Relaxed structures from a DFT study of the gas-phase reaction WCl5 + Si(OH)(OSiH3)3 → W(OSi(OSiH3)3)Cl4 + HCl; second reactant: a molecular model of a lone silanol, surface modeled: silica

They can include metastable forms and fragments. Learned potentials proposed many of the starting structures.

The reactants' complex (5 Cl, 10 H, 4 O, 4 Si and 1 W atoms, doublet), relaxed in ωB97X-D3(BJ):
24
pbc="F F F"
W 2.46 -0.241 1.754
Cl 2.58 0.383 -0.495
Cl 2.116 1.936 2.3
Cl 4.688 -0.252 2
Cl 2.043 -0.859 3.949
Cl 2.238 -2.408 1.102
O 0.286 -0.251 1.563
H -0.149 -0.508 2.389
Si -0.727 0.037 0.243
O -2.188 -0.204 0.883
Si -3.631 -0.788 0.323
H -3.822 -0.363 -1.086
H -3.629 -2.268 0.406
H -4.702 -0.228 1.179
O -0.535 1.549 -0.218
Si 0.195 2.741 -1.095
H 1.318 3.318 -0.326
H -0.839 3.777 -1.335
H 0.664 2.199 -2.39
O -0.43 -1.048 -0.891
Si 0.364 -1.519 -2.261
H 0.724 -0.332 -3.069
H 1.564 -2.304 -1.905
H -0.588 -2.367 -3.02
